Relaxed structures from a DFT study of gaseous BMe2I; name: iododimethylborane

They can include metastable forms and fragments. An ion may have rearranged or come apart. Learned potentials proposed many of the starting structures.

The neutral form of BMe2I (1 B, 2 C, 6 H and 1 I atoms, singlet), relaxed in ωB97X-D3(BJ):
10
pbc="F F F"
B -0.186 0.006 0.443
C -1.031 -0.65 -0.692
H -1.695 -1.446 -0.354
H -0.411 -1.004 -1.52
H -1.673 0.146 -1.098
C 1.222 0.644 0.236
H 1.385 0.966 -0.797
H 1.955 -0.151 0.437
H 1.449 1.46 0.923
I -1.015 0.029 2.422

The cation of BMe2I (1 B, 2 C, 6 H and 1 I atoms, charge +1, doublet), relaxed in ωB97X-D3(BJ):
10
pbc="F F F"
B -0.136 0.004 0.328
C -1.063 -0.679 -0.69
H -1.725 -1.457 -0.307
H -0.473 -1.078 -1.52
H -1.701 0.114 -1.109
C 1.245 0.674 0.251
H 1.42 1.048 -0.762
H 1.986 -0.122 0.425
H 1.448 1.467 0.973
I -1.002 0.03 2.411

The anion of BMe2I (1 B, 2 C, 6 H and 1 I atoms, charge -1, doublet), relaxed in ωB97X-D3(BJ):
10
pbc="F F F"
B 0.29 0.578 -0.091
C 0.034 -0.374 -1.349
H -0.969 -0.836 -1.309
H 0.764 -1.197 -1.352
H 0.111 0.143 -2.31
C 0.242 -0.048 1.379
H 0.453 0.679 2.169
H 0.979 -0.859 1.465
H -0.748 -0.488 1.6
I -1.156 2.402 -0.202
